Relaxed structures: amorphous Si78Mg22 oxynitride with 25% N

A learned potential made each cell by melting and quenching, and DFT then relaxed it at 0 K.

A cell of the glass, with its volume free (Mg9N16O47Si31), relaxed in r2SCAN+rVV10:
103
Lattice="10.8691 0 0 0 10.8691 0 0 0 10.8691" pbc="T T T"
Mg 9.242 1.071 0.005
O 6.069 8.808 0.019
N 2.857 4.739 0.089
Si 9.686 5.769 0.181
O 7.699 2.355 0.32
Si 1.067 1.712 0.381
O 8.403 4.781 0.457
O 2.293 9.864 0.457
O 10.7 8.942 0.639
O 10.562 2.458 0.7
N 4.266 7.227 1.005
Si 9.216 9.57 1.088
Si 3.311 5.799 1.347
Si 8.001 3.574 1.408
O 6.004 1.025 1.474
O 10.303 5.78 1.738
O 9.516 0.129 1.808
Si 2.436 10.474 1.94
N 1.677 1.158 2
N 1.94 6.45 2.209
O 8.572 8.523 2.171
O 3.956 10.666 2.352
N 4.156 2.614 2.579
Si 0.727 5.244 2.56
N 4.467 5.353 2.581
Si 4.94 7.02 2.607
Si 4.974 1.022 2.701
Mg 10.378 1.627 2.666
O 9.108 3.22 2.664
N 6.838 3.809 2.669
N 1.443 3.727 2.82
O 1.811 9.319 2.9
Si 2.468 2.429 2.978
Si 5.193 3.931 3.144
O 6.399 7.405 3.061
Si 2.199 7.797 3.213
Si 7.868 7.971 3.495
O 3.832 7.755 3.698
Si 8.021 3.489 3.928
O 5.512 0.793 4.143
O 0.233 5.423 4.145
O 8.726 6.828 4.231
O 2.608 1.836 4.563
O 10.692 1.907 4.612
O 7.835 2.092 4.693
O 1.447 7.643 4.668
O 7.616 9.017 4.705
Mg 0.696 3.57 4.806
O 5.527 4.039 4.77
O 8.567 4.504 5.093
O 9.707 10.532 5.168
Si 0.829 6.317 5.376
Si 8.801 6.057 5.68
Mg 3.631 7.949 5.795
Mg 5.387 0.272 5.897
Si 10.363 0.994 5.893
O 2.067 5.461 5.944
Si 8.492 9.713 5.875
Si 7.674 1.614 6.249
Si 2.784 2.138 6.175
Si 5.46 3.595 6.346
O 10.375 6.369 6.273
O 7.387 10.845 6.35
O 1.469 3.057 6.535
O 4.654 9.532 6.568
N 3.814 3.415 6.666
O 9.199 1.73 6.839
N 6.18 2.136 6.804
O 0.623 0.38 6.874
O 7.931 6.493 6.905
O 5.244 7.231 7.008
O 2.14 7.989 7.081
O 9.247 8.935 7.077
Mg 0.36 9.264 7.144
O 3.301 0.977 7.209
Si 2.59 4.498 7.205
O 6.029 4.724 7.372
Si 5.209 8.693 7.816
O 3.641 5.567 7.992
Si 5.203 5.925 8.037
Mg 8.456 7.607 8.425
Mg 1.75 0.636 8.519
Mg 4.968 1.701 8.454
O 1.598 4.439 8.491
O 6.698 8.988 8.457
Si 2.387 8.138 8.697
N 1.279 9.397 8.97
N 4.055 8.463 9.097
O 5.643 6.439 9.532
N 6.143 0.51 9.637
O 1.899 6.889 9.653
Si 1.586 5.308 9.839
Si 6.891 9.901 9.947
O 9.177 6.947 10.12
N 2.33 2.088 10.199
N 5.074 2.872 10.31
O 0.366 0.436 10.369
O 0.105 5.042 10.357
Si 4.971 7.729 10.404
Si 0.861 9.709 10.544
N 8.444 10.027 10.514
Si 3.507 3.171 10.641
Si 6.155 1.667 10.855

A cell of the glass, with its volume free (Mg9N16O47Si31), relaxed in r2SCAN+rVV10:
103
Lattice="11.3283 0 0 0 11.3283 0 0 0 11.3283" pbc="T T T"
Si 1.083 1.72 0.013
Si 6.5 5.665 0.244
Mg 9.084 7.853 0.15
O 2.228 5.105 0.659
Mg 10.608 4.273 0.787
O 1.56 0.585 1.081
O 10.495 6.266 1.069
N 8.759 3.482 1.232
O 3.358 8.434 1.18
O 0.117 2.437 1.255
Si 3.737 4.983 1.295
Si 0.316 7.384 1.326
O 10.637 8.722 1.535
N 6.69 5.346 1.988
O 3.734 3.583 2.126
Si 0.45 1.077 2.228
Si 7.981 4.346 2.35
O 10.594 11.302 2.402
N 4.084 6.14 2.499
O 1.476 7.187 2.528
Si 3.176 7.576 2.541
Si 11.057 9.758 2.811
O 1.34 9.799 2.906
Si 5.582 5.83 3.335
O 1.085 1.537 3.598
Mg 3.023 10.336 3.583
Si 3.698 3.621 3.772
O 8.518 4.408 3.809
N 3.618 8.448 3.916
N 5.233 4.301 4.204
N 10.571 8.953 4.193
O 3.48 2.121 4.305
O 2.401 4.437 4.395
N 6.119 7.046 4.358
Mg 1.291 8.243 4.434
Si 2.107 1.415 4.883
Si 4.945 8.112 4.976
O 8.15 9.65 5.223
O 10.295 3.16 5.317
N 2.541 11.218 5.285
Si 8.926 4.037 5.386
Si 9.769 9.659 5.437
O 1.27 6.577 5.487
Si 5.943 3.9 5.704
Si 1.951 5.176 5.786
O 6.873 0.585 5.932
N 7.52 3.21 5.9
N 5.577 9.508 5.894
O 10.271 11.188 5.887
Mg 7.516 6.617 5.971
O 1.344 2.164 6.081
O 9.072 5.461 6.07
Si 7.028 10.324 6.187
O 1.529 8.927 6.261
O 5.254 2.669 6.536
Si 0.055 3.007 6.535
O 5.953 5.323 6.541
N 4.312 7.553 6.555
Si 2.088 10.37 6.636
O 3.307 5.105 6.712
Si 6.739 1.942 6.787
O 0.775 4.508 6.753
Mg 0.365 7.569 6.939
Si 4.573 6.016 7.12
N 10.144 9.063 7.101
Si 4.681 9.04 7.309
Si 10.689 10.749 7.426
O 3.428 10.093 7.587
O 0.946 11.019 7.646
O 7.896 7.39 7.708
O 7.524 10.201 7.731
N 10.644 2.81 7.991
Si 9.341 7.961 8.225
O 7.013 1.752 8.364
O 10.502 6.791 8.373
Mg 10.807 4.835 8.497
N 9.731 0.141 8.637
O 4.999 6.045 8.7
O 5.309 9.027 8.789
Si 8.43 10.433 9.095
Si 10.22 1.726 9.171
Mg 6.829 7.934 9.319
O 2.752 4.956 9.462
Mg 3.984 10.502 9.47
N 8.866 8.847 9.648
O 4.934 0.731 9.717
Si 6.442 1.112 9.794
Si 3.964 5.946 9.935
O 9.173 2.577 10.115
O 3.361 7.414 10.117
O 0.122 1.285 10.171
O 7.462 11.185 10.15
O 0.223 4.503 10.354
O 2.519 9.896 10.449
Si 1.796 4.326 10.594
O 7.408 4.647 10.648
O 2.192 2.763 10.827
O 6.746 2.172 11.007
Si 8.008 3.166 11.067
Si 2.556 8.469 11.071
O 7.108 7.125 11.169
N 4.807 5.343 11.301
O 1.109 7.736 11.295

A cell of the glass, with its volume free (Mg8N14O45Si29), relaxed in r2SCAN+rVV10:
96
Lattice="10.6886 0 0 0 10.6886 0 0 0 10.6886" pbc="T T T"
O 0.17 7.416 0.147
Si 5.494 6.059 0.291
Si 2.503 9.524 0.277
Mg 3.085 4.347 0.439
O 6.742 9.53 0.435
O 6.118 2.566 0.497
Si 9.46 8.252 0.494
Si 7.989 10.654 0.47
O 2.707 8.064 0.839
N 9.405 9.896 0.932
N 1.952 0.056 1.187
O 3.156 2.507 1.164
O 1.326 5.096 1.24
O 4.132 6.079 1.254
O 6.637 5.638 1.365
O 8.767 7.401 1.702
O 7.624 0.953 1.776
Si 6.544 2.19 1.99
Si 3.595 7.413 2.076
O 4.818 8.368 2.413
O 5.203 1.321 2.545
Si 3.651 1.991 2.588
Si 1.437 0.116 2.757
Mg 9.107 0.177 2.923
Si 6.667 5.229 2.922
Mg 5.864 9.843 2.891
N 7.131 3.5 2.968
Mg 1.52 5.276 3.15
Si 8.407 7.783 3.213
O 0.142 0.99 3.251
N 2.563 6.923 3.298
O 3.827 3.363 3.425
O 2.616 1.102 3.522
O 7.841 9.307 3.529
O 1.225 9.37 3.493
N 7.408 6.552 3.794
O 9.843 7.646 3.938
N 5.362 5.337 4.069
O 7.961 1.323 4.274
Si 2.047 8.166 4.265
Si 7.378 2.8 4.579
Si 4.703 3.915 4.668
O 1.243 4.071 4.671
Mg 0.924 1.967 4.788
O 5.541 10.207 4.818
O 3.219 9.023 4.915
Si 6.171 6.533 5.021
O 5.842 2.866 5.181
Mg 7.345 10.495 5.348
O 1.138 7.485 5.466
Si 10.223 7.548 5.491
N 8.479 3.488 5.741
Si 4.626 9.181 5.667
O 3.662 4.173 5.858
N 5.472 7.736 5.914
Si 2.065 4.178 6.071
O 9.515 6.198 6.05
O 9.775 8.979 6.162
O 6.864 5.688 6.315
N 10.519 1.065 6.461
Si 8.386 5.093 6.485
Si 8.998 2.082 6.741
O 1.717 2.736 6.735
N 7.782 0.935 6.985
O 1.76 5.368 7.128
O 4.117 9.809 7.098
Si 10.528 10.107 7.126
O 1.368 9.642 7.379
Si 0.61 2.052 7.766
Mg 5.634 6.851 7.751
N 9.862 2.956 7.99
O 3.009 7.642 7.96
Si 2.869 9.323 8.02
O 8.442 5.126 8.097
O 4.247 5.329 8.077
Si 2.743 6.085 8.202
Si 7.971 10.68 8.344
O 9.539 10.133 8.418
O 6.968 9.357 8.47
O 6.003 3.03 8.612
Si 4.647 3.898 8.931
O 1.127 1.401 9.062
Si 9.294 4.148 9.059
O 3.316 3.126 9.277
N 3.055 9.997 9.523
O 2.14 5.851 9.697
N 7.698 0.928 9.76
Si 7.008 2.492 9.824
N 5.832 7.188 9.793
O 10.4 4.97 9.865
O 8.473 7.916 9.928
Si 6.926 8.443 9.865
O 8.207 3.55 10.093
Mg 2.617 1.41 10.205
O 5.01 4.654 10.319
Si 0.763 5.91 10.649

A cell of the glass, with its volume free (Mg8N16O46Si31), relaxed in r2SCAN+rVV10:
101
Lattice="10.7582 0 0 0 10.7582 0 0 0 10.7582" pbc="T T T"
O 9.559 7.97 0.01
N 9.51 2.354 0.084
O 5.975 4.909 0.178
Si 9.151 6.311 0.193
Si 3.129 1.126 0.734
N 4.683 1.77 0.697
Si 7.962 1.807 0.701
O 1.045 6.909 0.725
Mg 0.577 8.91 0.656
Mg 4.405 5.437 1.169
O 3.17 10.267 1.182
Si 7.221 9.736 1.307
N 8.345 0.274 1.477
O 1.558 4.269 1.606
O 6.98 2.628 1.761
O 8.908 6.237 1.79
Si 1.402 5.851 1.861
O 5.81 10.253 1.932
N 2.233 1.735 2.009
Si 5.353 2.451 2.074
O 0.147 10.127 2.191
O 2.932 6.183 2.349
O 7.722 8.496 2.268
Si 4.288 9.886 2.278
Si 2.551 3.273 2.444
N 4.286 3.823 2.448
O 4.199 8.332 2.476
Si 9.663 0.353 2.603
Si 8.574 7.302 2.965
O 10.221 1.757 3.103
O 0.487 5.964 3.202
Mg 1.66 0.271 3.254
O 5.105 6.371 3.424
Si 3.506 7.261 3.454
O 3.758 10.546 3.704
N 5.229 2.03 3.828
O 1.959 8.064 3.75
N 9.867 8.082 3.918
O 2.574 3.416 4.148
O 7.89 6.405 4.131
Si 0.585 7.28 4.138
O 8.911 10.592 4.08
Si 4.281 3.449 4.195
Si 4.716 0.684 4.75
Mg 0.114 2.315 4.815
Si 5.07 6.047 4.992
Si 9.221 9.263 4.983
Mg 7.702 1.157 5.125
O 3.645 6.934 5.136
O 1.307 0.783 5.203
N 4.973 4.382 5.438
N 6.02 10.687 5.351
N 7.751 8.641 5.602
O 0.71 6.755 5.694
Si 7.729 6.959 5.673
O 9.195 2.213 5.832
O 3.736 1.25 5.926
N 6.242 6.37 6.191
O 10.281 4.454 6.28
O 10.128 9.71 6.299
Si 2.271 0.822 6.51
Si 6.729 9.727 6.466
O 7.502 3.94 6.604
O 8.943 6.528 6.655
Mg 2.45 6.719 6.708
Si 9.069 3.472 6.836
Si 6.097 4.731 6.768
Si 10.467 6.007 6.825
O 7.889 0.061 7.008
O 3.001 5.076 7.419
O 2.428 10.264 7.442
O 1.762 1.995 7.528
Si 9.27 10.173 7.624
O 6.081 9.049 7.779
O 2.943 7.803 8.135
O 0.455 6.279 8.176
N 5.597 4.781 8.42
O 8.901 8.816 8.409
N 9.335 3.227 8.478
O 9.75 0.544 8.66
Si 3.808 4.776 8.727
Si 2.739 9.28 8.726
Si 2.179 2.402 9.041
O 3.67 3.125 9.042
Si 8.823 1.787 9.283
Si 5.591 8.856 9.332
O 4.205 9.67 9.456
O 1.076 3.424 9.621
Mg 1.792 6.831 9.554
O 5.395 7.253 9.576
Si 6.279 5.865 9.681
N 7.881 6.525 9.789
Si 8.256 8.231 9.753
O 1.554 9.048 9.789
N 7.256 1.616 9.879
Mg 5.581 2.775 9.91
Si 10.252 3.593 9.939
O 2.386 1.132 10.017
O 3.345 5.532 10.095
N 6.976 9.192 10.408
O 10.075 5.073 10.564

A cell of the glass, with its volume free (Mg9N16O47Si31), relaxed in r2SCAN+rVV10:
103
Lattice="10.8994 0 0 0 10.8994 0 0 0 10.8994" pbc="T T T"
O 1.689 8.219 0.257
O 1.82 3.809 0.392
Mg 3.819 4.523 0.522
Mg 3.592 7.49 0.725
Si 4.453 1.395 0.885
O 4.856 2.934 1.037
Si 5.92 9.824 1.048
O 5.92 0.579 1.126
Si 8.085 8.023 1.111
Si 10.226 1.108 1.336
N 9.689 7.346 1.262
Mg 6.95 2.345 1.409
O 8.598 1.165 1.723
O 7.546 4.389 1.677
O 7.068 6.929 1.724
Mg 0.468 8.727 1.672
N 4.531 9.114 1.693
N 7.544 9.515 1.687
Si 0.967 3.719 1.795
O 10.871 2.416 1.925
O 10.892 5.01 1.929
O 3.908 5.891 1.949
O 10.223 10.418 1.94
N 3.494 0.837 2.187
Si 8.588 10.566 2.495
Si 10.3 6.354 2.639
Si 7.389 5.67 2.723
Si 3.553 10.042 2.662
O 2.04 9.43 2.876
O 1.877 3.522 3.104
N 0.591 7.334 3.252
Si 4.417 5.713 3.484
O 5.657 1.839 3.616
O 6.036 5.477 3.564
N 8.855 5.969 3.592
Si 4.124 1.245 3.755
Si 1.248 8.581 4.112
O 4.115 10.496 4.201
N 8.56 10.522 4.155
O 8.069 2.284 4.269
O 3.801 4.497 4.34
O 3.968 6.992 4.393
Si 2.603 3.415 4.564
O 0.063 9.548 4.565
Si 6.588 2.253 4.892
N 3.331 1.966 5
Si 9.478 9.415 5.18
Si 8.954 6.186 5.341
Si 8.6 0.984 5.36
O 2.336 8.634 5.35
O 9.138 7.845 5.509
O 6.048 3.502 5.748
Si 2.956 7.133 5.656
O 1.659 3.782 5.813
O 1.593 6.269 5.761
O 6.947 0.986 5.927
Mg 3.045 0.022 5.97
O 7.52 5.748 5.999
N 9.808 2.068 6.086
N 10.088 5.142 6.13
O 1.29 0.379 6.427
N 9.43 10.539 6.439
Si 0.892 4.987 6.616
Si 10.728 0.788 6.742
Si 9.627 3.591 6.925
Si 6.808 4.549 6.871
O 3.727 6.995 7.064
Mg 4.476 3.138 7.354
O 4.146 0.216 7.642
N 8.061 3.629 7.649
Mg 6.221 0.289 7.745
O 0.098 3.728 7.846
N 5.475 4.855 7.827
O 1.851 5.326 8.05
O 7.199 9.438 8.1
O 5.83 2.158 8.329
O 10.58 0.885 8.399
Si 2.887 6.57 8.406
Mg 8.912 10.303 8.368
O 2.96 2.501 8.545
O 1.991 7.938 8.568
O 7.939 0.949 8.697
Si 7.365 2.44 8.844
O 6.077 7.226 8.772
Si 3.384 0.961 8.872
Mg 1.516 3.686 9.226
Si 5.385 5.822 9.169
O 2.076 0.051 9.273
Si 6.859 8.483 9.322
Si 0.531 0.141 9.511
O 10.859 9.491 9.535
O 10.777 6.914 9.616
Si 0.935 8.152 9.737
N 3.785 6.131 9.791
O 4.103 0.883 10.319
N 8.219 8 10.274
N 7.565 2.924 10.437
O 8.853 5.321 10.394
O 5.947 9.293 10.413
O 6.144 5.29 10.54
Si 9.434 6.804 10.484
O 0.056 0.909 10.834
Si 7.534 4.489 10.879

A cell of the glass, with its volume free (Mg8N14O45Si29), relaxed in r2SCAN+rVV10:
96
Lattice="10.4721 0 0 0 10.4721 0 0 0 10.4721" pbc="T T T"
O 9.663 8.724 0.03
O 9.611 5.843 0.136
O 8.173 3.653 0.481
O 5.386 5.295 0.511
O 3.195 8.784 0.689
Mg 3.707 2.085 0.798
O 0.42 3.446 0.785
Si 3.732 5.062 0.801
Si 9.601 4.435 0.862
N 7.268 9.755 0.853
Si 6.567 0.842 1.104
Si 0.918 1.944 1.314
Mg 9.834 7.401 1.446
Si 6.851 8.135 1.353
O 3.35 6.404 1.609
O 3.628 3.816 1.749
N 5.117 1.152 2.05
Si 3.718 7.926 1.993
O 5.344 8.126 2.013
O 10.198 1.293 2.145
O 2.266 1.74 2.128
Mg 7.102 4.887 2.05
N 7.502 1.751 2.289
N 7.932 7.235 2.299
O 9.179 4.64 2.437
O 0.664 6.424 2.397
Mg 3.376 0.452 3.087
Si 8.926 1.361 3.112
Si 6.083 2.056 3.209
Si 0.012 5.339 3.327
O 3.013 8.581 3.277
O 6.008 3.724 3.378
O 8.765 10.303 3.594
Mg 2.96 3.775 3.678
N 0.923 4.096 3.947
Si 8.017 6.899 3.951
O 6.751 5.928 4.211
O 9.19 2.387 4.344
O 0.261 8.64 4.255
O 9.42 6.085 4.411
O 3.439 2.002 4.515
O 2.227 10.285 4.567
Si 1.886 8.57 4.704
Si 9.324 9.316 4.714
O 6.163 1.571 4.764
Si 5.777 4.731 4.791
N 4.156 5.038 4.866
O 8.154 8.184 4.918
Si 0.079 3.076 4.96
O 2.136 6.906 4.975
Si 2.422 1.191 5.451
O 0.968 1.878 5.56
Si 3.431 6.247 5.816
N 6.653 3.961 6.108
O 9.36 10.106 6.11
Si 6.252 2.306 6.226
O 4.452 7.422 6.221
O 10.093 3.988 6.261
Mg 9.978 6.327 6.299
O 1.756 8.773 6.385
N 2.85 0.684 7.027
O 7.27 1.405 7.128
O 4.872 2.3 7.064
O 2.773 5.575 7.222
O 8.367 5.875 7.156
Si 7.396 4.707 7.52
O 9.881 7.889 7.493
Mg 4.766 8.556 7.629
Si 9.498 9.439 7.577
Si 1.933 9.819 7.563
Si 10.069 3.759 7.87
Si 4.127 1.226 8.01
O 5.342 10.403 8.07
O 0.464 2.491 8.338
N 0.433 10.212 8.272
Si 6.865 0.488 8.407
N 8.44 3.536 8.398
O 0.498 5.068 8.371
O 6.231 5.344 8.523
N 8.054 9.728 8.545
O 3.072 9.216 8.608
Si 2.085 5.599 8.687
Si 0.283 1.138 9.207
Mg 10.171 7.07 9.222
O 4.522 7.302 9.311
N 1.731 7.058 9.424
O 3.832 1.678 9.463
Si 5.79 6.296 9.726
Si 3 8.032 9.735
Si 8.13 2.489 9.767
O 3.01 4.792 9.82
N 6.708 1.503 9.885
N 9.233 1.148 9.981
Si 8.613 9.91 10.201
O 1.34 1.144 10.425
O 6.866 7.311 10.365
